Relaxed structures from a DFT study of CH3C(O)CHC(CH2)O adsorbed on Cu(111)

They can include metastable forms and reference structures, such as a clean host or a free molecule. Learned potentials proposed many of the starting structures, and made any amorphous part.

A slab (C5Cu64H6O2), relaxed in rev-vdW-DF2 with the first 32 atoms held:
77
Lattice="10.2041 0 0 -5.102 8.837 0 0 0 22.5" pbc="T T F"
Cu 1.276 0.736 6
Cu 3.826 0.736 6
Cu 6.378 0.736 6
Cu 8.929 0.736 6
Cu 0 2.946 6
Cu 2.551 2.946 6
Cu 5.102 2.946 6
Cu 7.653 2.946 6
Cu -1.276 5.155 6
Cu 1.275 5.155 6
Cu 3.826 5.155 6
Cu 6.378 5.155 6
Cu -2.551 7.364 6
Cu 0 7.364 6
Cu 2.551 7.364 6
Cu 5.102 7.364 6
Cu 0 0 8.083
Cu 2.551 0 8.083
Cu 5.102 0 8.083
Cu 7.653 0 8.083
Cu -1.276 2.209 8.083
Cu 1.275 2.209 8.083
Cu 3.826 2.209 8.083
Cu 6.378 2.209 8.083
Cu -2.551 4.418 8.083
Cu 0 4.418 8.083
Cu 2.551 4.418 8.083
Cu 5.102 4.418 8.083
Cu -3.827 6.628 8.083
Cu -1.276 6.628 8.083
Cu 1.276 6.628 8.083
Cu 3.826 6.628 8.083
Cu -1.308 3.694 10.14
Cu 1.235 3.696 10.125
Cu 3.79 3.689 10.133
Cu 6.35 3.684 10.136
Cu -2.57 5.906 10.132
Cu 5.073 5.896 10.131
Cu -3.841 8.119 10.13
Cu -0.053 1.477 10.169
Cu 2.531 1.479 10.165
Cu 5.053 1.479 10.154
Cu 7.629 1.476 10.161
Cu -0.026 5.936 10.165
Cu 2.517 5.924 10.157
Cu -1.273 8.129 10.205
Cu 1.251 8.133 10.21
Cu 3.798 8.118 10.157
Cu 1.214 0.743 12.188
Cu 6.275 0.898 12.186
Cu -0.044 2.957 12.202
Cu 2.486 2.986 12.189
Cu 5.038 3.02 12.185
Cu 7.63 2.993 12.198
Cu 1.24 5.134 12.185
Cu 3.81 5.146 12.193
Cu -1.312 5.158 12.191
Cu 6.358 5.164 12.198
Cu -2.59 7.347 12.164
Cu 2.596 7.292 12.223
Cu 5.133 7.339 12.162
Cu 8.926 0.73 12.28
Cu 3.717 0.795 12.301
Cu 0.003 7.332 12.312
O 2.826 8.45 13.898
C 6.704 0.069 14.169
C 6.492 1.47 14.247
O 3.71 0.432 14.309
H 7.39 2.065 14.444
C 0.562 7.895 14.383
H 5.554 1.836 14.666
C -0.808 8.186 14.669
H 0.957 6.952 14.773
H -2.642 7.131 15.068
H -1.16 6.195 15.477
C -1.618 7.193 15.463
H -1.686 7.561 16.5

A slab (C5Cu64H6O2), relaxed in rev-vdW-DF2 with the first 32 atoms held:
77
Lattice="10.2041 0 0 -5.102 8.837 0 0 0 22.5" pbc="T T F"
Cu 1.276 0.736 6
Cu 3.826 0.736 6
Cu 6.378 0.736 6
Cu 8.929 0.736 6
Cu 0 2.946 6
Cu 2.551 2.946 6
Cu 5.102 2.946 6
Cu 7.653 2.946 6
Cu -1.276 5.155 6
Cu 1.275 5.155 6
Cu 3.826 5.155 6
Cu 6.378 5.155 6
Cu -2.551 7.364 6
Cu 0 7.364 6
Cu 2.551 7.364 6
Cu 5.102 7.364 6
Cu 0 0 8.083
Cu 2.551 0 8.083
Cu 5.102 0 8.083
Cu 7.653 0 8.083
Cu -1.276 2.209 8.083
Cu 1.275 2.209 8.083
Cu 3.826 2.209 8.083
Cu 6.378 2.209 8.083
Cu -2.551 4.418 8.083
Cu 0 4.418 8.083
Cu 2.551 4.418 8.083
Cu 5.102 4.418 8.083
Cu -3.827 6.628 8.083
Cu -1.276 6.628 8.083
Cu 1.276 6.628 8.083
Cu 3.826 6.628 8.083
Cu -0.025 1.487 10.141
Cu 2.526 1.476 10.134
Cu 5.078 1.476 10.13
Cu 1.244 3.695 10.137
Cu 3.801 3.694 10.126
Cu -0.03 5.907 10.128
Cu 2.523 5.915 10.13
Cu 1.262 8.124 10.117
Cu 7.624 1.516 10.169
Cu -1.314 3.697 10.161
Cu 6.353 3.702 10.172
Cu -2.571 5.892 10.23
Cu 5.091 5.901 10.17
Cu -3.84 8.08 10.196
Cu -1.319 8.1 10.158
Cu 3.827 8.11 10.155
Cu 1.246 0.769 12.175
Cu 3.788 0.759 12.195
Cu 6.337 0.753 12.195
Cu 8.89 0.767 12.192
Cu -0.016 2.945 12.197
Cu 2.505 2.945 12.2
Cu 4.998 2.913 12.164
Cu 3.726 5.136 12.162
Cu 6.215 5.13 12.246
Cu -1.142 5.177 12.206
Cu 1.289 5.179 12.193
Cu 0.027 7.43 12.156
Cu 2.508 7.395 12.186
Cu 7.58 2.925 12.281
Cu -2.494 7.395 12.313
Cu 5.017 7.399 12.263
O 7.173 4.261 13.885
O 5.551 6.594 14.061
C -2.045 5.087 14.198
C -0.71 4.589 14.254
H -0.61 3.513 14.436
C -2.301 6.501 14.47
C -3.573 7.114 14.561
H 0.063 5.214 14.708
H 0.665 0.229 14.848
H -1.472 7.037 14.939
C -3.717 8.396 15.341
H 2.343 0.078 15.476
H -4.124 8.146 16.335

A slab (C5Cu64H6O2), relaxed in rev-vdW-DF2 with the first 32 atoms held:
77
Lattice="10.2041 0 0 -5.102 8.837 0 0 0 22.5" pbc="T T F"
Cu 1.276 0.736 6
Cu 3.826 0.736 6
Cu 6.378 0.736 6
Cu 8.929 0.736 6
Cu 0 2.946 6
Cu 2.551 2.946 6
Cu 5.102 2.946 6
Cu 7.653 2.946 6
Cu -1.276 5.155 6
Cu 1.275 5.155 6
Cu 3.826 5.155 6
Cu 6.378 5.155 6
Cu -2.551 7.364 6
Cu 0 7.364 6
Cu 2.551 7.364 6
Cu 5.102 7.364 6
Cu 0 0 8.083
Cu 2.551 0 8.083
Cu 5.102 0 8.083
Cu 7.653 0 8.083
Cu -1.276 2.209 8.083
Cu 1.275 2.209 8.083
Cu 3.826 2.209 8.083
Cu 6.378 2.209 8.083
Cu -2.551 4.418 8.083
Cu 0 4.418 8.083
Cu 2.551 4.418 8.083
Cu 5.102 4.418 8.083
Cu -3.827 6.628 8.083
Cu -1.276 6.628 8.083
Cu 1.276 6.628 8.083
Cu 3.826 6.628 8.083
Cu -0.037 1.48 10.133
Cu 2.524 1.475 10.136
Cu 5.07 1.485 10.14
Cu 7.613 1.486 10.125
Cu 1.247 3.687 10.131
Cu 3.807 3.697 10.132
Cu 2.536 5.91 10.13
Cu -1.309 3.715 10.156
Cu 6.351 3.727 10.165
Cu -2.575 5.924 10.21
Cu -0.028 5.909 10.157
Cu 5.105 5.92 10.205
Cu -3.876 8.107 10.154
Cu -1.299 8.104 10.16
Cu 1.222 8.105 10.169
Cu 3.807 8.107 10.165
Cu 6.333 0.748 12.202
Cu 1.212 0.811 12.185
Cu 3.804 0.783 12.198
Cu 8.863 0.777 12.19
Cu -0.016 2.937 12.193
Cu 5.066 2.949 12.191
Cu 7.617 2.925 12.185
Cu 2.531 2.955 12.197
Cu -1.231 5.083 12.223
Cu 1.307 5.13 12.162
Cu 3.788 5.138 12.164
Cu 2.49 7.371 12.188
Cu -2.654 7.526 12.185
Cu 6.381 5.123 12.312
Cu -0.002 7.358 12.28
Cu 4.992 7.423 12.3
O -0.999 6.242 13.897
C -2.224 6.697 14.169
C -2.437 8.098 14.245
O 4.988 7.06 14.309
C -3.263 5.686 14.383
H -1.539 8.694 14.442
C 5.571 5.977 14.669
H -3.375 8.464 14.664
H 7.336 4.743 14.773
H 3.737 4.922 15.068
H 5.219 3.986 15.477
C 4.761 4.984 15.463
H 4.693 5.352 16.5

A slab (C5Cu64H6O2), relaxed in rev-vdW-DF2 with the first 32 atoms held:
77
Lattice="10.2041 0 0 -5.102 8.837 0 0 0 22.5" pbc="T T F"
Cu 1.276 0.736 6
Cu 3.826 0.736 6
Cu 6.378 0.736 6
Cu 8.929 0.736 6
Cu 0 2.946 6
Cu 2.551 2.946 6
Cu 5.102 2.946 6
Cu 7.653 2.946 6
Cu -1.276 5.155 6
Cu 1.275 5.155 6
Cu 3.826 5.155 6
Cu 6.378 5.155 6
Cu -2.551 7.364 6
Cu 0 7.364 6
Cu 2.551 7.364 6
Cu 5.102 7.364 6
Cu 0 0 8.083
Cu 2.551 0 8.083
Cu 5.102 0 8.083
Cu 7.653 0 8.083
Cu -1.276 2.209 8.083
Cu 1.275 2.209 8.083
Cu 3.826 2.209 8.083
Cu 6.378 2.209 8.083
Cu -2.551 4.418 8.083
Cu 0 4.418 8.083
Cu 2.551 4.418 8.083
Cu 5.102 4.418 8.083
Cu -3.827 6.628 8.083
Cu -1.276 6.628 8.083
Cu 1.276 6.628 8.083
Cu 3.826 6.628 8.083
Cu 7.638 1.488 10.136
Cu -2.589 5.902 10.128
Cu -0.039 5.895 10.125
Cu 2.53 5.901 10.126
Cu 5.077 5.907 10.135
Cu 1.25 8.107 10.134
Cu 3.81 8.12 10.139
Cu -0.002 1.498 10.201
Cu 2.529 1.496 10.2
Cu 5.074 1.49 10.162
Cu -1.295 3.682 10.168
Cu 1.232 3.681 10.161
Cu 3.798 3.682 10.168
Cu 6.325 3.685 10.168
Cu -3.855 8.142 10.158
Cu -1.307 8.132 10.153
Cu 1.236 5.231 12.147
Cu 3.881 0.663 12.221
Cu 6.406 0.715 12.171
Cu 8.893 0.728 12.195
Cu 7.583 2.945 12.193
Cu 2.472 3.082 12.205
Cu -1.338 5.186 12.182
Cu 3.81 5.206 12.184
Cu 6.333 5.163 12.204
Cu -2.589 7.343 12.175
Cu -0.014 7.349 12.185
Cu 2.535 7.376 12.202
Cu 5.066 7.368 12.193
Cu 1.254 0.716 12.311
Cu -0.111 2.961 12.311
Cu 5.074 2.951 12.291
O 4.035 1.752 13.949
C 2.765 2.042 14.207
C 1.803 0.976 14.297
O 0.06 3.412 14.323
C 2.445 3.444 14.397
H 2.249 0.023 14.602
C 1.142 3.956 14.717
H 3.304 4.053 14.693
H 0.853 1.217 14.784
H 0.157 5.773 15.312
H 1.945 5.803 15.534
C 1.04 5.181 15.588
H 0.916 4.853 16.634

A slab (C5Cu64H6O2), relaxed in rev-vdW-DF2 with the first 32 atoms held:
77
Lattice="10.2041 0 0 -5.102 8.837 0 0 0 22.5" pbc="T T F"
Cu 1.276 0.736 6
Cu 3.826 0.736 6
Cu 6.378 0.736 6
Cu 8.929 0.736 6
Cu 0 2.946 6
Cu 2.551 2.946 6
Cu 5.102 2.946 6
Cu 7.653 2.946 6
Cu -1.276 5.155 6
Cu 1.275 5.155 6
Cu 3.826 5.155 6
Cu 6.378 5.155 6
Cu -2.551 7.364 6
Cu 0 7.364 6
Cu 2.551 7.364 6
Cu 5.102 7.364 6
Cu 0 0 8.083
Cu 2.551 0 8.083
Cu 5.102 0 8.083
Cu 7.653 0 8.083
Cu -1.276 2.209 8.083
Cu 1.275 2.209 8.083
Cu 3.826 2.209 8.083
Cu 6.378 2.209 8.083
Cu -2.551 4.418 8.083
Cu 0 4.418 8.083
Cu 2.551 4.418 8.083
Cu 5.102 4.418 8.083
Cu -3.827 6.628 8.083
Cu -1.276 6.628 8.083
Cu 1.276 6.628 8.083
Cu 3.826 6.628 8.083
Cu 5.081 1.491 10.138
Cu 2.521 5.902 10.135
Cu 5.072 5.899 10.129
Cu -1.303 8.105 10.134
Cu 1.249 8.109 10.135
Cu 3.796 8.117 10.127
Cu -0.024 1.5 10.157
Cu 2.521 1.492 10.167
Cu 7.624 1.512 10.164
Cu -1.323 3.716 10.206
Cu 1.252 3.679 10.153
Cu 3.777 3.684 10.177
Cu 6.363 3.689 10.17
Cu -2.575 5.895 10.152
Cu -0.043 5.887 10.155
Cu -3.857 8.123 10.155
Cu 1.258 0.712 12.228
Cu 3.841 0.72 12.171
Cu 6.341 0.72 12.194
Cu 8.882 0.712 12.161
Cu 5.061 2.945 12.196
Cu -0.047 2.97 12.166
Cu 1.28 5.178 12.154
Cu 3.795 5.175 12.204
Cu 6.3 5.184 12.173
Cu -2.594 7.4 12.193
Cu -0.006 7.396 12.19
Cu 2.519 7.368 12.199
Cu 5.055 7.373 12.192
Cu 2.569 2.945 12.305
Cu 7.564 2.907 12.315
Cu -1.334 5.292 12.295
O 1.792 1.98 14.051
C 0.113 3.635 14.22
O 7.93 3.294 14.254
C -1.272 4.12 14.345
H 0.902 4.405 14.26
C 0.59 2.311 14.437
C -1.488 5.53 14.41
H -2.494 5.848 14.696
H -0.673 6.168 14.762
H 0.061 0.278 14.915
C -0.178 1.299 15.24
H 8.947 1.485 15.197
H 0.15 1.404 16.29
